Trigonal InGaGe2Te6 from first principles

InGaGe2Te6 was derived from InGeTe3 (P-31m; itself a constructed crystal) by replacing 50% of the In by Ga in an ordered pattern.

r2SCAN+D3(BJ): meta-GGA DFT (our DFT code), gave the structure
HSE06+D3(BJ): hybrid DFT (our DFT code), relaxed for itself
rVV10: plane-wave DFT (our DFT code), relaxed for itself

Computing times, on virtual CPUs of a shared AMD EPYC server
Method | k-points | One run
r2SCAN+D3(BJ) (our DFT code) | 5×5×4 | 87 s on 1 CPU
r2SCAN+D3(BJ) (VASP) | 5×5×4 | not given
rVV10 (our DFT code) | 5×5×4 | 58 s on 1 CPU
r2SCAN+D3(BJ)-ATM (our DFT code) | 5×5×4 | 52 s on 1 CPU
SCAN+rVV10 (VASP) | 5×5×4 | not given
HISS (our DFT code) | 3×3×2 | 79 s on 2 CPUs
HSE06+D3(BJ) (our DFT code) | 3×3×2 | 86 s on 2 CPUs
One run is the wall time to compute the 10-atom cell from scratch, at fixed geometry with those k-points, plus any analysis of its bands, orbitals and charges, which differs between methods. Semilocal runs correct the energies, forces and stresses of HISS (our DFT code) and HSE06+D3(BJ) (our DFT code) for a coarse k-mesh, and a single run's time leaves them out.

Spin-orbit coupling is left out of the properties listed below, though the crystal holds Te. HSE06+D3(BJ) (our DFT code): In tests on layered crystals, this functional made a layer's own lattice about 1% too small, and put the layers about 3% too close. The HSE06+D3(BJ) k-mesh is coarse, which can put its gap about 0.05 eV off. The density of states is a broadened average over interpolated bands, and can be 20% or more from the value at the Fermi level itself.

data_InGaGe2Te6
_symmetry_space_group_name_H-M 'P312'
_symmetry_Int_Tables_number 149
_cell_length_a 7.051
_cell_length_b 7.051
_cell_length_c 7.19
_cell_angle_alpha 90
_cell_angle_beta 90
_cell_angle_gamma 120
loop_
_atom_site_label
_atom_site_fract_x
_atom_site_fract_y
_atom_site_fract_z
Ge1 0 0 0.1669
Ga1 0.3333 0.6667 0
In1 0.6667 0.3333 0
Te1 0.0153 0.3606 0.257

Property | Method and value
Band gap (eV) | r2SCAN+D3(BJ) gives 0.50, HSE06+D3(BJ) gives 0.52, rVV10 gives 0.00
Formation energy (eV/atom) | r2SCAN+D3(BJ) gives −0.209, HSE06+D3(BJ) gives −0.199, rVV10 gives −0.125
Volume per atom (Å³) | r2SCAN+D3(BJ) gives 30.96, HSE06+D3(BJ) gives 28.82, rVV10 gives 32.05
Bulk modulus (GPa) | r2SCAN+D3(BJ) gives 27, rVV10 gives 27
Density of states within 0.4 eV of E_F (states/eV per atom) | rVV10 gives 0.36

In r2SCAN+D3(BJ) the gap is indirect; the valence edge is mainly Te p; the conduction edge is mainly Te p and Ga s. The hybrid HISS in our DFT code disagrees on the band gap, giving 0.91 eV.

At 0 K, rVV10 finds no imaginary vibration at the zone centre.